Relaxed surfaces of Na3SbTe3 (P213)

Miller indices refer to the conventional cell with roughly a = 9.5 Å. A slab's termination, or an adsorbate's site, needn't be the most stable one. Unless it was free, the lattice is the bulk crystal's, which may come from another functional.

A (110) slab (24 Na, 8 Sb and 24 Te atoms), relaxed in r2SCAN+rVV10:
56
Lattice="9.5309 0 0 0 13.4787 0 0 0 28.1505" pbc="T T F"
Te 5.969 1.918 7.412
Na 3.188 3.101 8.198
Te 0.103 4.105 8.265
Te 4.656 10.819 8.293
Sb 7.318 10.103 8.383
Na 8.797 1.087 8.882
Sb 6.945 3.952 8.996
Na 4.249 7.841 9.267
Na 1.687 11.276 9.372
Na 5.457 0.049 9.896
Te 7.252 7.75 9.869
Te 2.319 0.753 10.026
Na 0.601 6.57 10.054
Te 8.273 11.821 10.398
Te 3.568 5.142 10.724
Na 0.688 3.289 11.362
Te 7.139 2.533 11.481
Na 5.417 10.193 11.454
Te 2.339 9.098 11.567
Na 6.353 5.551 12.297
Na 8.775 9.147 12.318
Na 4.12 2.429 12.402
Sb 1.989 12.928 12.486
Sb 2.732 6.677 12.946
Te 0.068 5.845 13.21
Te 4.665 12.672 13.279
Na 7.976 0.049 13.47
Te 1.26 1.639 14.059
Te 6.026 8.47 14.091
Na 3.21 10.06 14.68
Te 4.833 4.264 14.941
Te 9.43 10.916 14.872
Sb 7.498 3.432 15.204
Na 8.885 7.68 15.748
Sb 6.755 10.659 15.665
Na 4.009 0.963 15.833
Na 1.588 4.558 15.853
Te 7.105 1.011 16.584
Te 2.374 7.576 16.67
Na 0.652 13.395 16.697
Na 5.453 6.82 16.788
Te 8.334 4.967 17.427
Te 3.507 11.767 17.753
Na 5.367 3.539 18.097
Te 7.085 9.356 18.124
Te 2.487 2.359 18.282
Na 0.691 10.06 18.255
Na 6.453 12.312 18.778
Na 9.014 2.268 18.884
Sb 2.18 6.157 19.154
Na 4.031 9.022 19.268
Sb 2.552 0.006 19.767
Te 4.869 6.004 19.885
Te 9.421 12.769 19.857
Na 7.954 7.008 19.952
Te 1.203 8.191 20.738

A (100) slab (24 Na, 8 Sb and 24 Te atoms), relaxed in r2SCAN+rVV10:
56
Lattice="9.5309 0 0 0 9.5309 0 0 0 33.7313" pbc="T T F"
Te 2.601 6.102 7.264
Na 3.721 8.97 7.887
Na 5.457 5.293 8.177
Te 4.776 2.28 8.554
Na 1.683 3.428 8.906
Sb 7.449 1.977 9.318
Te 8.289 4.632 9.561
Te 1.154 9.44 9.665
Sb 2.103 6.798 9.898
Te 4.784 7.221 10.723
Na 8.042 7.957 10.685
Na 4.007 0.736 11.34
Na 5.425 4.106 11.466
Te 7.13 1.286 12.013
Te 2.368 3.551 12.182
Na 0.663 0.642 12.738
Na 8.792 4.047 12.757
Te 9.46 7.105 13.378
Na 3.248 6.367 13.549
Sb 6.792 7.53 14.147
Te 3.535 0.079 14.454
Te 5.999 4.859 14.499
Sb 2.746 2.751 14.843
Na 6.309 1.562 15.336
Te 0.074 2.343 15.6
Na 0.747 8.784 16.129
Na 8.888 5.401 16.203
Te 7.184 8.29 16.816
Te 2.418 6.006 16.916
Na 4.122 8.896 17.528
Na 5.513 5.512 17.602
Te 4.84 2.423 18.131
Na 1.544 3.203 18.395
Sb 7.511 2.015 18.889
Te 1.234 9.437 19.232
Te 8.3 4.687 19.278
Sb 2.026 6.766 19.585
Na 8.014 7.929 20.183
Te 4.694 7.192 20.353
Na 4.027 0.719 20.975
Na 5.428 4.124 20.994
Te 7.133 1.214 21.55
Te 2.364 3.48 21.718
Na 0.659 0.66 22.265
Na 8.772 4.029 22.392
Na 3.276 6.34 23.047
Te 0.019 7.076 23.008
Sb 6.869 7.498 23.834
Te 5.919 4.856 24.067
Te 3.524 0.133 24.171
Sb 2.684 2.788 24.414
Na 6.449 1.338 24.825
Te 0.01 2.486 25.178
Na 0.691 9.003 25.554
Na 8.487 5.327 25.845
Te 7.366 8.194 26.467

A (111) slab (24 Na, 8 Sb and 24 Te atoms), relaxed in r2SCAN+rVV10 with the first 20 atoms held:
56
Lattice="13.4787 0 0 6.7394 11.6729 0 0 0 24.7969" pbc="T T F"
Na 12.56 3.36 10.383
Na 17.767 9.197 10.383
Na 10.109 10.789 10.383
Te 10.935 0.563 11.39
Te 1.759 1.922 11.39
Te 7.524 9.189 11.39
Na 15.671 5.157 11.654
Na 10.109 7.196 11.654
Na 14.656 10.993 11.654
Na 6.739 3.891 11.884
Te 12.653 5.322 12.913
Te 16.022 8.296 12.913
Te 11.762 9.727 12.913
Na 4.422 1.338 13.08
Na 10.109 3.161 13.08
Na 5.687 7.174 13.08
Na 0 0 13.576
Te 7.566 1.554 14.194
Te 4.302 4.344 14.194
Te 8.35 5.775 14.194
Te 2.669 0.339 7.461
Te 11.851 2.142 7.461
Te 5.698 9.192 7.461
Na 11.403 5.242 7.768
Na 16.717 7.254 7.768
Na 12.317 10.85 7.768
Na 6.739 3.891 8.542
Te 14.376 5.449 8.75
Te 11.01 8.172 8.75
Te 15.051 9.725 8.75
Na 0 0 9.103
Sb 9.724 1.669 9.093
Sb 3.322 2.417 9.093
Sb 7.172 7.587 9.093
Sb 13.479 7.782 9.99
Te 5.806 1.419 10.109
Te 9.347 4.319 10.109
Te 5.065 5.935 10.109
Sb 13.953 3.615 14.688
Sb 9.632 9.454 14.688
Sb 16.85 10.277 14.688
Na 13.479 7.782 14.789
Sb 6.739 3.891 15.472
Te 2.677 0.444 15.658
Te 11.756 2.096 15.658
Te 5.785 9.133 15.658
Na 11.198 5.366 15.819
Na 16.711 7.015 15.819
Na 12.527 10.965 15.819
Na 9.121 1.038 16.774
Na 3.078 3.255 16.774
Na 8.019 7.38 16.774
Te 14.304 5.302 16.91
Te 10.919 8.307 16.91
Te 15.213 9.737 16.91
Na 0 0 17.064

A (211) slab (36 Na, 12 Sb and 36 Te atoms), relaxed in r2SCAN+rVV10 with the first 32 atoms held:
84
Lattice="13.4787 0 0 0 16.508 0 0 0 28.1502" pbc="T T F"
Te 5.087 2.154 11.692
Te 1.611 6.134 11.669
Te 5.022 10.287 11.778
Sb 0 3.918 12.285
Na 6.739 16.133 12.754
Na 6.739 7.824 12.908
Na 2.192 0.895 12.958
Na 4.422 13.327 13.031
Na 4.289 5.127 13.107
Na 0 11.9 13.052
Sb 2.857 9.42 13.342
Na 10.109 2.818 13.638
Na 10.109 6.628 13.638
Sb 10.109 10.258 13.638
Na 10.109 15.045 13.638
Te 7.524 4.784 14.054
Te 12.546 8.938 14.091
Te 12.653 0.631 14.201
Te 7.566 13.159 14.152
Na 1.177 6.398 14.904
Na 5.687 2.322 14.976
Te 2.585 11.637 15.045
Te 4.196 7.657 15.069
Na 5.82 10.63 15.053
Te 4.302 15.79 15.082
Te 2.543 3.435 15.192
Sb 0.513 14.923 15.287
Te 8.498 8.938 15.522
Te 8.35 0.631 15.56
Te 11.826 13.159 15.583
Te 11.762 4.784 15.669
Sb 6.739 14.923 16.176
Te 2.615 13.893 7.468
Te 11.997 15.81 8.081
Na 0.117 13.287 9.218
Na 11.437 2.261 9.324
Sb 9.706 15.051 9.337
Na 6.677 0.613 9.534
Sb 3.321 15.474 9.538
Na 11.273 10.562 9.636
Na 3.243 12.059 9.869
Na 3.293 4.093 9.983
Na 3.063 8.364 10.03
Te 0.696 10.308 10.226
Te 0.894 2.162 10.32
Te 5.726 6.189 10.311
Te 5.825 14.334 10.319
Te 9.34 0.694 11.144
Na 12.559 7.742 11.137
Na 7.749 11.884 11.093
Te 11.056 4.8 11.198
Te 10.698 13.13 11.166
Na 12.668 16.114 11.166
Sb 7.156 4.07 11.341
Te 9.257 8.903 11.36
Te 1.806 14.489 11.757
Na 0.022 10.616 16.622
Na 6.729 6.25 16.738
Na 9.05 11.94 16.662
Na 13.472 2.379 16.832
Na 11.168 7.919 16.922
Na 11.17 16.352 16.865
Sb 9.606 3.999 17.264
Na 3.127 13.606 17.411
Na 3.254 1.218 17.526
Sb 3.405 4.705 17.529
Na 3.373 9.59 17.629
Te 5.795 3.269 18.031
Te 0.772 15.817 17.955
Te 0.649 7.719 18.093
Te 6.202 11.712 18.126
Na 8.031 1.222 18.544
Sb 7.439 9.323 18.578
Na 12.674 13.212 18.739
Na 12.491 5.068 18.904
Te 10.916 10.575 18.929
Te 10.887 2.178 18.988
Te 9.477 6.233 18.957
Te 5.309 7.692 19.325
Te 1.765 3.544 19.453
Te 1.662 11.576 19.528
Sb 13.284 9.6 20.032
Na 6.911 5.215 20.148
Na 2.489 6.514 20.167

A (221) slab (48 Na, 16 Sb and 48 Te atoms), relaxed in r2SCAN+rVV10 with the first 52 atoms held:
112
Lattice="13.4787 0 0 6.7394 20.2181 0 0 0 29.3861" pbc="T T F"
Te 12.653 8.703 11.786
Te 18.565 17.484 12.036
Sb 16.848 13.991 12.123
Na 7.917 2.585 12.208
Te 0.785 0.777 12.445
Sb 9.596 13.137 12.364
Na 10.109 6.668 12.535
Te 9.324 15.93 12.475
Te 8.35 9.488 12.895
Na 13.479 11.583 12.931
Na 4.422 4.915 13.032
Na 12.56 15.112 13.063
Na 10.109 19.149 13.241
Te 4.302 8.11 13.285
Te 5.807 13.175 13.254
Te 5.022 1.709 13.764
Na 15.671 17.187 13.796
Na 13.479 3.762 13.873
Te 7.566 5.426 14.044
Sb 13.991 7.521 13.953
Te 9.283 0.332 14.153
Na 16.848 11.028 14.218
Te 15.238 14.002 14.423
Na 6.739 16.032 14.363
Na 19.166 19.517 14.62
Sb 6.739 8.034 14.678
Na 11.028 9.496 14.651
Te 10.935 12.694 14.793
Te 12.653 17.689 14.963
Te 11.826 6.252 15.213
Sb 10.109 2.759 15.3
Na 7.917 11.571 15.385
Sb 2.857 1.905 15.541
Te 14.263 9.763 15.622
Te 2.585 4.697 15.652
Na 10.109 15.654 15.712
Na 6.739 0.351 16.108
Te 8.35 18.473 16.072
Na 5.82 3.88 16.24
Na 17.901 13.9 16.208
Te 12.546 1.943 16.431
Na 3.37 7.917 16.418
Te 17.781 17.096 16.462
Te 5.022 10.695 16.941
Na 8.932 5.954 16.973
Na 13.479 12.748 17.05
Sb 13.991 16.507 17.13
Te 7.566 14.411 17.221
Te 9.283 9.318 17.33
Na 16.848 20.014 17.395
Na 13.479 4.799 17.54
Te 8.498 2.77 17.6
Te 11.923 4.384 7.51
Te 2.606 2.444 7.961
Na 5.542 1.443 8.485
Te 19.157 19.981 8.653
Sb 3.366 4.883 8.909
Sb 9.718 4.402 9.072
Te 9.273 7.169 9.462
Na 16.699 18.159 9.489
Na 13.405 2.67 9.61
Te 8.24 0.511 9.777
Na 12.453 6.179 9.909
Na 11.411 16.13 9.949
Na 10.367 9.981 10.132
Te 5.735 4.141 10.196
Te 10.987 19.202 10.157
Te 11.633 12.9 10.516
Sb 7.177 18.872 10.621
Na 15.624 8.277 10.894
Te 14.358 16.551 10.88
Na 3.318 2.001 11.014
Te 16.12 11.54 11.014
Na 6.739 15.172 11.036
Te 15.181 5.183 11.213
Na 6.842 6.805 11.202
Na 10.992 0.664 11.392
Sb 13.444 19.161 11.474
Te 10.867 3.755 11.685
Na 5.591 10.537 11.693
Na 12.539 8.259 17.801
Sb 6.752 17.009 17.807
Na 11.176 18.446 17.754
Te 4.194 1.316 17.987
Te 5.943 6.371 18.133
Na 1.212 0.699 18.268
Te 11.808 15.278 18.439
Sb 10.142 11.672 18.545
Sb 16.338 10.881 18.738
Te 16.143 13.721 18.87
Te 14.367 18.73 18.875
Na 3.432 4.243 19.097
Na 11.155 3.051 19.225
Na 6.716 9.217 19.302
Na 16.616 16.696 19.289
Te 15.252 7.005 19.388
Na 5.792 12.614 19.434
Te 11.126 6.074 19.649
Te 12.581 10.837 19.727
Na 6.534 1.785 19.926
Na 9.14 14.622 19.85
Te 14.076 2.96 20.391
Sb 7.358 5.374 20.425
Na 13.515 13.648 20.442
Na 9.992 8.835 20.69
Te 8.516 11.814 20.81
Sb 13.476 5.573 21.045
Na 4.509 7.113 21.075
Te 4.122 10.396 21.153
Na 14.742 9.276 21.341
Te 5.273 3.98 21.637
Te 7.454 7.662 21.96

A (201) slab (36 Na, 12 Sb and 36 Te atoms), relaxed in r2SCAN+rVV10 with the first 46 atoms held:
84
Lattice="9.5309 0 0 0 21.3117 0 0 0 29.8409" pbc="T T F"
Te 8.287 0.985 11.717
Te 0.075 9.054 11.664
Na 3.215 13.48 11.672
Te 6.009 11.775 11.784
Te 9.456 14.336 11.757
Na 4.116 5.522 12.014
Te 7.119 18.195 12.213
Sb 6.786 14.339 12.627
Na 0.65 17.34 12.596
Sb 2.02 2.71 12.951
Na 5.415 21.021 12.983
Te 2.353 20.166 13.366
Na 8.881 11.528 13.564
Te 4.69 2.714 13.821
Te 1.243 5.274 13.795
Na 7.981 3.569 13.906
Te 4.841 7.995 13.915
Te 3.522 16.064 13.862
Na 8.787 20.313 14.188
Sb 7.511 7.297 14.434
Na 1.55 8.576 14.548
Te 2.412 11.734 14.478
Na 5.51 10.989 14.853
Na 0.744 14.585 14.988
Na 6.316 16.998 15.293
Te 7.178 13.84 15.363
Sb 2.745 18.277 15.407
Na 4.021 5.261 15.653
Na 3.215 0.693 15.935
Te 0.075 17.579 15.926
Te 9.456 1.549 16.019
Te 8.287 9.51 15.979
Te 6.009 20.3 16.046
Na 4.116 14.046 16.277
Te 7.119 5.408 16.475
Sb 6.786 1.552 16.889
Na 0.65 4.553 16.858
Na 5.415 8.234 17.245
Sb 2.02 11.235 17.214
Te 2.353 7.379 17.628
Na 8.881 20.052 17.827
Te 3.522 3.277 18.124
Te 4.69 11.238 18.084
Te 1.243 13.799 18.057
Na 7.981 12.094 18.169
Te 4.841 16.52 18.177
Te 6.038 3.663 7.533
Te 0.153 5.995 7.594
Na 3.268 5.094 7.891
Na 1.196 8.821 8.247
Sb 7.023 6.07 8.437
Te 2.198 11.702 9.077
Na 8.786 3.24 9.257
Te 3.741 7.69 9.682
Te 4.706 20.769 9.736
Na 8.806 11.825 10.141
Te 2.32 3.199 10.212
Sb 7.345 20.106 10.189
Na 5.487 2.506 10.465
Na 1.663 0.205 10.599
Na 0.771 6.14 10.745
Sb 2.733 9.905 11.113
Te 7.21 5.346 11.189
Na 6.386 8.464 11.163
Na 4.178 18.214 11.57
Na 8.943 7.361 18.271
Sb 7.499 15.669 18.728
Na 1.621 17.11 18.678
Te 2.445 20.228 18.652
Na 5.537 19.434 19.096
Na 6.428 4.058 19.242
Na 0.722 1.757 19.376
Te 7.086 1.063 19.629
Sb 2.579 5.468 19.651
Na 4.04 13.749 19.7
Te 9.471 4.805 20.105
Te 8.507 17.884 20.158
Na 4.02 1.023 20.584
Te 6.963 13.872 20.764
Sb 2.258 19.504 21.404
Na 5.961 16.753 21.593
Na 8.033 20.48 21.95
Te 4.919 19.579 22.247
Te 1.272 0.599 22.308

A (211) slab (36 Na, 12 Sb and 36 Te atoms), relaxed in r2SCAN+rVV10 with the first 40 atoms held:
84
Lattice="13.4787 0 0 0 16.508 0 0 0 28.468" pbc="T T F"
Na 7.917 11.9 12.004
Te 9.324 0.631 12.145
Na 12.426 7.824 12.076
Te 11.041 4.784 12.183
Te 10.935 13.159 12.17
Na 12.56 16.133 12.153
Te 9.283 8.938 12.292
Sb 7.252 3.918 12.388
Te 1.759 14.441 12.623
Te 5.087 2.154 12.684
Te 1.611 6.134 12.66
Te 5.022 10.287 12.769
Sb 0 3.918 13.276
Na 6.739 16.133 13.745
Na 2.192 0.895 13.95
Na 6.739 7.824 13.899
Na 0 11.9 14.043
Na 4.422 13.327 14.022
Na 4.289 5.127 14.099
Sb 2.857 9.42 14.333
Na 10.109 2.818 14.629
Na 10.109 6.628 14.629
Sb 10.109 10.258 14.629
Na 10.109 15.045 14.629
Te 7.524 4.784 15.045
Te 12.546 8.938 15.082
Te 7.566 13.159 15.144
Te 12.653 0.631 15.192
Na 1.177 6.398 15.895
Na 5.687 2.322 15.967
Na 5.82 10.63 16.044
Te 2.585 11.637 16.036
Te 4.196 7.657 16.061
Te 4.302 15.79 16.074
Te 2.543 3.435 16.183
Sb 0.513 14.923 16.279
Te 8.498 8.938 16.514
Te 8.35 0.631 16.551
Te 11.826 13.159 16.575
Te 11.762 4.784 16.66
Te 11.904 11.576 7.663
Sb 0.088 9.531 8.263
Te 2.728 13.89 8.363
Te 11.822 7.408 8.915
Te 11.972 15.986 9.005
Na 0.014 13.288 9.752
Na 13.444 5.177 10.041
Na 9.061 6.691 10.167
Na 11.26 2.175 10.325
Sb 9.815 14.975 10.313
Na 11.134 10.534 10.364
Na 6.681 0.538 10.496
Sb 3.357 15.431 10.479
Na 3.352 12.085 10.756
Na 3.44 4.056 10.977
Na 3.372 8.251 11.041
Te 0.886 10.157 10.98
Te 5.979 6.086 11.105
Te 0.845 2.287 11.16
Te 5.847 14.293 11.341
Sb 6.741 14.944 17.124
Na 13.404 10.575 17.654
Na 9.311 11.706 17.677
Na 13.453 2.427 17.832
Na 11.145 16.337 17.895
Na 6.971 6.127 18.113
Na 11.091 7.866 18.087
Sb 9.638 4.018 18.333
Na 3.005 9.329 18.444
Na 2.967 13.749 18.359
Na 3.251 1.275 18.531
Sb 3.22 4.688 18.677
Te 5.7 3.388 18.928
Te 0.732 15.838 18.918
Te 0.595 7.593 19.082
Na 7.945 1.5 19.655
Na 12.846 13.172 19.83
Te 10.908 2.127 19.969
Te 9.429 6.165 20.045
Te 11.116 10.597 20.016
Na 12.483 5.036 20.199
Te 1.634 3.285 20.386
Te 1.937 11.513 20.362
Sb 0.029 9.558 20.997

A (111) slab (24 Na, 8 Sb and 24 Te atoms), relaxed in r2SCAN+rVV10 with the first 21 atoms held:
56
Lattice="13.4787 0 0 6.7394 11.6729 0 0 0 25.5947" pbc="T T F"
Sb 0 0 11.039
Te 12.546 5.335 11.069
Te 16.064 8.198 11.069
Te 11.826 9.813 11.069
Na 4.289 1.415 11.412
Na 10.109 3.007 11.412
Na 5.82 7.251 11.412
Te 7.524 1.407 12.418
Te 4.196 4.453 12.418
Te 8.498 5.813 12.418
Na 14.656 3.211 12.682
Na 8.932 9.048 12.682
Na 16.848 11.087 12.682
Na 13.479 7.782 12.913
Te 2.543 0.514 13.941
Te 11.762 1.945 13.941
Te 5.913 9.213 13.941
Na 11.161 5.229 14.109
Na 16.848 7.052 14.109
Na 12.426 11.065 14.109
Na 6.739 3.891 14.605
Na 0 0 7.724
Te 5.698 1.459 8.468
Te 9.366 4.205 8.468
Te 5.154 6.008 8.468
Na 12.273 3.263 8.866
Na 17.995 8.997 8.866
Na 10.168 11.085 8.866
Na 13.479 7.782 9.516
Te 11.068 0.397 9.611
Te 1.549 1.889 9.611
Te 7.601 9.387 9.611
Sb 16.494 5.531 10.107
Sb 10.022 6.296 10.107
Sb 13.921 11.518 10.107
Na 6.739 3.891 10.215
Te 14.2 5.432 15.349
Te 11.083 8.332 15.349
Te 15.153 9.581 15.349
Sb 9.611 1.696 15.744
Sb 3.402 2.502 15.744
Sb 7.205 7.476 15.744
Na 0 0 15.841
Te 5.802 1.355 16.54
Te 9.405 4.347 16.54
Te 5.012 5.971 16.54
Sb 13.479 7.782 16.629
Na 12.473 3.206 16.924
Na 17.944 9.199 16.924
Na 10.019 10.941 16.924
Te 10.937 0.538 17.925
Te 1.737 1.932 17.925
Na 15.991 4.89 17.881
Na 9.718 7.052 17.881
Te 7.544 9.203 17.925
Na 14.727 11.403 17.881

A (320) slab (48 Na, 16 Sb and 48 Te atoms), relaxed in r2SCAN+rVV10 with the first 50 atoms held:
112
Lattice="9.5309 0 0 0 34.3641 0 0 0 27.2059" pbc="T T F"
Te 7.119 19.256 11.292
Na 8.787 6.898 11.414
Sb 2.745 4.525 11.462
Te 1.243 33.686 11.541
Te 0.075 3.662 11.567
Te 9.456 29.348 11.625
Te 3.522 16.588 11.667
Na 8.881 26.013 11.801
Te 7.178 13.912 11.866
Na 0.744 14.745 11.91
Sb 2.02 10.732 12.181
Sb 6.786 28.919 12.382
Na 5.51 24.906 12.652
Te 2.412 25.739 12.697
Na 4.116 13.637 12.762
Te 4.69 10.303 12.938
Te 8.287 23.063 12.896
Te 4.841 1.625 12.996
Te 6.009 5.965 13.021
Sb 7.511 0.761 13.1
Na 4.021 32.753 13.148
Te 2.353 20.395 13.271
Na 7.981 11.004 13.436
Na 6.316 16.688 13.372
Na 5.415 21.327 13.363
Na 1.55 1.815 13.834
Na 3.215 7.5 13.77
Na 0.65 31.54 13.843
Te 7.119 32.473 13.935
Sb 2.745 17.742 14.106
Na 8.787 20.115 14.057
Te 1.243 12.539 14.185
Te 0.075 16.879 14.21
Te 9.456 8.201 14.268
Te 3.522 29.805 14.31
Na 8.881 4.866 14.444
Te 7.178 27.128 14.509
Na 0.744 27.962 14.554
Sb 2.02 23.949 14.824
Sb 6.786 7.772 15.025
Na 5.51 3.759 15.296
Te 2.412 4.592 15.34
Na 4.116 26.854 15.405
Te 8.287 1.916 15.539
Te 4.841 14.842 15.639
Te 4.69 23.52 15.581
Sb 7.511 13.978 15.744
Te 6.009 19.182 15.665
Na 4.021 11.605 15.792
Te 2.353 33.612 15.914
Te 2.542 33.969 7.451
Sb 7.399 8.638 7.673
Te 4.744 9.363 7.728
Te 5.982 14.102 7.756
Na 4.342 6.278 8.094
Te 7.362 6 8.633
Na 3.21 15.179 8.712
Na 0.74 5.09 8.756
Na 1.727 9.711 8.81
Te 3.484 3.407 8.998
Te 0.109 16.095 9.035
Na 8.794 13.015 9.077
Na 0.979 1.38 9.363
Sb 2.229 32.056 9.364
Sb 6.949 15.798 9.72
Na 5.508 11.793 9.827
Na 4.167 0.328 10.05
Te 8.316 9.934 9.986
Te 2.358 12.471 10.037
Te 4.699 22.678 10.381
Te 4.813 31.606 10.363
Sb 7.347 21.936 10.483
Te 6.023 27.097 10.469
Te 2.371 7.182 10.588
Na 5.478 8.204 10.721
Na 4.169 19.611 10.711
Na 6.209 3.712 10.833
Na 8.063 31.942 10.836
Na 0.524 18.236 11.25
Na 3.383 28.692 11.157
Na 1.713 23.002 11.58
Na 6.478 29.866 15.626
Na 5.289 0.268 15.956
Na 8.149 24.176 16.049
Na 1.444 14.792 16.373
Na 3.298 20.926 16.37
Na 0.712 10.3 16.485
Na 8.935 33.257 16.495
Te 7.137 11.322 16.618
Te 1.257 25.771 16.737
Sb 2.581 30.932 16.723
Te 0.048 21.262 16.843
Te 9.465 30.19 16.824
Te 7.123 6.032 17.169
Te 3.551 8.57 17.22
Na 8.932 18.175 17.156
Na 0.743 6.711 17.379
Sb 2.183 2.706 17.486
Na 5.744 17.124 17.843
Sb 6.995 20.812 17.842
Na 4.029 5.489 18.129
Te 4.874 2.409 18.171
Te 8.249 15.097 18.208
Na 6.493 8.792 18.396
Na 7.975 3.325 18.494
Na 5.506 13.414 18.45
Te 2.596 12.504 18.573
Na 9.107 12.226 19.112
Te 1.217 4.402 19.45
Te 9.509 9.14 19.478
Sb 2.634 9.866 19.533
Te 7.308 18.899 19.755

A (210) slab (36 Na, 12 Sb and 36 Te atoms), relaxed in r2SCAN+rVV10 with the first 40 atoms held:
84
Lattice="9.5309 0 0 0 21.3117 0 0 0 29.5777" pbc="T T F"
Te 2.412 11.145 11.672
Na 5.415 6.684 11.786
Sb 6.786 14.339 11.754
Te 0.075 2.165 12.075
Sb 2.745 3.035 12.079
Na 8.787 5.395 12.325
Na 4.021 18.048 12.99
Sb 7.511 20.408 13.237
Te 4.841 21.278 13.24
Na 0.65 16.759 13.53
Sb 2.02 9.104 13.561
Te 7.178 12.298 13.643
Te 7.119 17.673 13.736
Te 6.009 4.27 13.804
Na 0.744 13.12 13.791
Te 3.522 14.978 13.777
Na 1.55 0.051 14.096
Te 4.69 8.585 14.259
Na 4.116 11.915 14.498
Na 3.215 5.7 14.738
Na 7.981 9.218 14.84
Na 8.881 3.003 15.079
Te 9.456 6.334 15.318
Na 6.316 14.867 15.482
Na 5.51 1.798 15.787
Te 1.243 10.649 15.774
Te 2.353 18.557 15.841
Te 8.287 21.252 15.8
Te 2.412 2.62 15.935
Sb 6.786 5.814 16.017
Na 5.415 19.471 16.048
Te 0.075 14.952 16.337
Sb 2.745 15.822 16.341
Na 8.787 18.182 16.587
Na 4.021 9.523 17.253
Sb 7.511 11.884 17.499
Te 4.841 12.754 17.503
Sb 2.02 0.579 17.823
Na 0.65 8.234 17.792
Te 7.178 3.774 17.905
Te 2.51 19.949 7.49
Sb 7.401 7.567 8.843
Na 4.333 5.172 8.904
Te 4.742 8.261 8.97
Sb 2.23 17.806 9.129
Te 7.346 4.821 9.446
Te 3.475 2.22 9.491
Na 0.727 3.929 9.46
Na 0.96 0.176 9.634
Te 5.965 12.82 9.603
Na 1.755 8.566 10.116
Te 4.836 17.305 10.087
Na 4.14 20.39 10.173
Na 3.406 14.479 10.429
Na 8.04 17.518 10.652
Na 8.8 11.721 10.757
Te 9.5 14.809 11.099
Te 8.33 8.546 11.302
Na 6.209 2.317 11.354
Na 5.503 10.355 11.41
Te 2.35 5.765 11.523
Te 1.167 19.097 11.475
Te 7.116 9.153 18.055
Te 5.933 17.133 18.102
Na 0.738 4.563 18.168
Na 1.443 12.601 18.224
Te 3.564 6.372 18.275
Te 4.735 0.109 18.478
Na 4.035 3.197 18.82
Na 3.274 18.712 18.926
Na 8.172 0.44 19.149
Na 8.905 15.84 19.405
Na 6.52 6.352 19.462
Te 0.07 18.925 19.49
Na 5.726 14.742 19.944
Te 1.2 2.098 19.974
Te 2.581 10.097 20.131
Na 5.492 10.989 20.117
Te 8.24 12.698 20.087
Sb 6.995 18.424 20.448
Te 9.508 6.658 20.608
Sb 2.636 7.351 20.735
Na 9.099 9.747 20.674
Te 7.275 16.28 22.088

A (301) slab (48 Na, 16 Sb and 48 Te atoms), relaxed in r2SCAN+rVV10 with the first 62 atoms held:
112
Lattice="9.5309 0 0 0 30.1393 0 0 0 30.563" pbc="T T F"
Na 4.116 6.713 11.925
Na 8.787 21.663 11.985
Te 8.287 2.18 12.272
Te 3.522 17.411 12.263
Na 8.881 12.878 12.61
Na 4.021 28.067 12.55
Sb 2.02 4.062 13.25
Te 7.119 28.329 13.343
Te 9.456 24.444 13.438
Te 4.841 9.43 13.457
Te 2.412 13.212 13.486
Na 6.316 18.537 13.548
Sb 2.745 19.82 13.48
Na 3.215 23.585 13.475
Na 0.744 16.106 13.587
Na 5.415 1.096 13.706
Te 1.243 6.719 13.723
Te 6.009 21.913 13.826
Na 0.65 27.536 13.843
Na 1.55 10.095 14.001
Na 5.51 12.526 13.962
Te 4.69 4.189 14.111
Na 7.981 5.047 14.074
Sb 7.511 8.812 14.069
Te 7.178 15.421 14.063
Te 0.075 19.202 14.092
Te 2.353 0.304 14.206
Sb 6.786 24.57 14.299
Na 4.116 15.755 14.939
Na 8.787 0.566 14.999
Te 8.287 11.222 15.286
Te 3.522 26.453 15.277
Na 4.021 6.969 15.564
Na 8.881 21.92 15.624
Sb 2.02 13.104 16.264
Te 7.119 7.231 16.357
Na 3.215 2.487 16.489
Te 9.456 3.346 16.452
Te 4.841 18.472 16.471
Te 2.412 22.253 16.5
Sb 2.745 28.862 16.494
Na 0.744 25.148 16.601
Na 6.316 27.579 16.562
Na 5.415 10.138 16.72
Te 1.243 15.761 16.737
Te 6.009 0.815 16.84
Na 0.65 6.439 16.857
Na 1.55 19.137 17.015
Na 5.51 21.568 16.976
Te 4.69 13.231 17.125
Na 7.981 14.089 17.088
Sb 7.511 17.854 17.083
Te 7.178 24.463 17.077
Te 0.075 28.244 17.106
Te 2.353 9.345 17.22
Sb 6.786 3.473 17.313
Na 8.787 9.608 18.013
Na 4.116 24.796 17.953
Te 3.522 5.355 18.291
Te 8.287 20.263 18.3
Na 8.881 0.822 18.638
Na 4.021 16.011 18.578
Te 0.132 6.519 7.477
Te 6.015 4.215 7.748
Na 1.108 9.423 7.701
Na 3.25 5.68 7.889
Te 2.137 12.371 8.064
Sb 7.002 6.727 8.293
Na 8.802 12.837 9.151
Te 3.678 8.511 9.305
Na 8.77 4.052 9.526
Sb 2.647 10.909 10.358
Na 3.075 14.422 10.438
Te 9.486 15.595 10.433
Te 4.681 0.339 10.523
Te 2.314 4.159 10.47
Na 0.743 7.16 10.583
Na 6.322 9.521 10.641
Te 5.99 12.988 10.704
Na 5.471 3.485 10.812
Na 1.074 18.498 10.783
Te 9.51 10.195 11.014
Te 7.188 6.422 11.121
Sb 7.332 29.928 11.076
Te 2.254 21.396 11.222
Na 1.664 1.253 11.282
Sb 6.825 15.593 11.291
Na 6.429 6.282 19.281
Te 7.019 16.278 19.341
Sb 2.06 22.081 19.272
Te 2.422 1.113 19.442
Sb 2.567 7.746 19.487
Te 4.744 27.479 19.549
Na 0.706 4.05 19.751
Na 5.84 19.176 19.78
Te 1.225 24.686 19.859
Na 1.557 28.153 19.922
Na 5.508 0.375 19.98
Te 9.447 7.196 20.04
Te 7.079 3.376 20.093
Te 4.72 22.079 20.13
Na 7.841 23.252 20.125
Sb 7.413 26.765 20.205
Na 4.005 3.483 21.037
Te 8.444 29.163 21.258
Na 4.036 24.837 21.412
Sb 2.236 0.808 22.27
Te 6.903 25.303 22.499
Na 8.015 1.854 22.674
Te 1.25 3.32 22.815
Na 5.873 28.251 22.862
Te 4.897 1.016 23.086
